Relaxed surfaces of TiCr2 (I4/mmm)

Miller indices refer to the conventional cell with roughly a = 3.0 Å, c = 9.1 Å. A slab's termination, or an adsorbate's site, needn't be the most stable one. Unless it was free, the lattice is the bulk crystal's, which may come from another functional.

A (001) slab (8 Cr and 4 Ti atoms, net moment 0.2 μB), relaxed in r2SCAN with the first 6 atoms held:
12
Lattice="2.9856 0 0 0 2.9856 0 0 0 32.098" pbc="T T F"
Cr 1.493 1.493 12.125
Cr 0 0 13.495
Ti 1.493 1.493 15.198
Cr 0 0 16.901
Cr 1.493 1.493 18.27
Ti 0 0 19.973
Cr 0 0 7.323
Cr 1.493 1.493 8.727
Ti 0 0 10.411
Cr 1.493 1.493 21.664
Cr 0 0 23.075
Ti 1.493 1.493 24.708

A (103) slab (20 Cr and 10 Ti atoms), relaxed in r2SCAN:
30
Lattice="2.9856 0 0 0 13.0933 0 0 0 23.5631" pbc="T T F"
Cr 1.493 1.83 7.364
Cr 0 8.376 7.364
Ti 0 4.118 7.519
Ti 1.493 10.665 7.519
Cr 1.493 6.353 7.593
Cr 0 12.9 7.593
Ti 0 2.098 9.568
Cr 0 6.354 9.58
Ti 1.493 8.645 9.568
Cr 1.493 12.901 9.58
Cr 1.493 4.326 9.685
Cr 0 10.873 9.685
Cr 0 4.286 11.725
Cr 1.493 10.832 11.725
Ti 0 0 11.782
Cr 1.493 2.261 11.838
Ti 1.493 6.547 11.782
Cr 0 8.808 11.838
Cr 0 2.22 13.878
Cr 1.493 8.767 13.878
Cr 1.493 0.192 13.983
Ti 1.493 4.449 13.995
Cr 0 6.739 13.983
Ti 0 10.995 13.995
Cr 0 0.193 15.97
Ti 1.493 2.429 16.044
Cr 1.493 6.74 15.97
Ti 0 8.975 16.044
Cr 0 4.717 16.199
Cr 1.493 11.264 16.199

A (107) slab (36 Cr and 18 Ti atoms), relaxed in r2SCAN:
54
Lattice="2.9856 0 0 0 22.9779 0 0 0 25.2523" pbc="T T F"
Cr 0 10.59 7.31
Cr 1.493 22.079 7.31
Cr 0 1.165 7.837
Ti 1.493 5.924 7.787
Cr 1.493 12.654 7.837
Ti 0 17.413 7.787
Cr 0 8.04 8.585
Cr 1.493 19.529 8.585
Ti 1.493 3.388 8.926
Ti 0 14.877 8.926
Cr 1.493 10.016 9.259
Cr 0 21.505 9.259
Cr 0 5.41 9.869
Cr 1.493 16.899 9.869
Ti 1.493 0.676 10.038
Ti 0 12.165 10.038
Cr 1.493 7.325 10.483
Cr 0 18.814 10.483
Cr 0 2.716 11.071
Cr 1.493 14.205 11.071
Ti 0 9.37 11.392
Ti 1.493 20.859 11.392
Cr 1.493 4.624 11.727
Cr 0 16.113 11.727
Cr 1.493 11.478 12.283
Cr 0 22.967 12.283
Ti 0 6.685 12.626
Ti 1.493 18.174 12.626
Cr 1.493 1.893 12.97
Cr 0 13.381 12.97
Cr 1.493 8.746 13.526
Cr 0 20.235 13.526
Ti 0 4 13.86
Ti 1.493 15.489 13.86
Cr 0 10.654 14.181
Cr 1.493 22.143 14.181
Cr 1.493 6.045 14.77
Cr 0 17.534 14.77
Ti 0 1.206 15.214
Ti 1.493 12.695 15.214
Cr 0 7.96 15.383
Cr 1.493 19.449 15.383
Cr 1.493 3.354 15.993
Cr 0 14.843 15.993
Ti 1.493 9.982 16.327
Ti 0 21.471 16.327
Cr 0 5.33 16.667
Cr 1.493 16.819 16.667
Cr 1.493 0.716 17.415
Cr 0 12.205 17.415
Ti 1.493 7.446 17.465
Ti 0 18.935 17.465
Cr 0 2.78 17.942
Cr 1.493 14.269 17.942

A (001) slab (32 Cr and 16 Ti atoms, net moment 0.1 μB), relaxed in r2SCAN:
48
Lattice="2.9856 0 0 0 11.9423 0 0 0 33.801" pbc="T T F"
Ti 0 9.116 7.405
Ti 0 11.783 7.405
Cr 1.493 1.485 9.02
Cr 1.493 4.478 9.009
Cr 1.493 7.472 9.02
Cr 1.493 10.45 9.083
Cr 0 -0.001 10.428
Cr 0 2.99 10.419
Cr 0 5.967 10.419
Cr 0 8.958 10.428
Ti 1.493 1.486 12.127
Ti 1.493 4.478 12.121
Ti 1.493 7.47 12.127
Ti 1.493 10.45 12.133
Cr 0 0.002 13.827
Cr 0 2.987 13.833
Cr 0 5.969 13.833
Cr 0 8.955 13.827
Cr 1.493 1.493 15.202
Cr 1.493 4.478 15.203
Cr 1.493 7.464 15.202
Cr 1.493 10.45 15.202
Ti 0 0 16.899
Ti 0 2.986 16.902
Ti 0 5.971 16.902
Ti 0 8.957 16.899
Cr 1.493 1.493 18.599
Cr 1.493 4.478 18.599
Cr 1.493 7.464 18.599
Cr 1.493 10.45 18.598
Cr 0 2.984 19.974
Cr 0 5.973 19.974
Cr 0 8.959 19.968
Cr 0 11.94 19.968
Ti 1.493 1.499 21.674
Ti 1.493 4.478 21.668
Ti 1.493 7.458 21.674
Ti 1.493 10.45 21.68
Cr 0 2.986 23.373
Cr 0 5.97 23.373
Cr 0 8.961 23.382
Cr 0 11.938 23.382
Cr 1.493 4.478 24.718
Cr 1.493 1.501 24.781
Cr 1.493 7.456 24.781
Cr 1.493 10.45 24.792
Ti 0 3.145 26.396
Ti 0 5.812 26.396
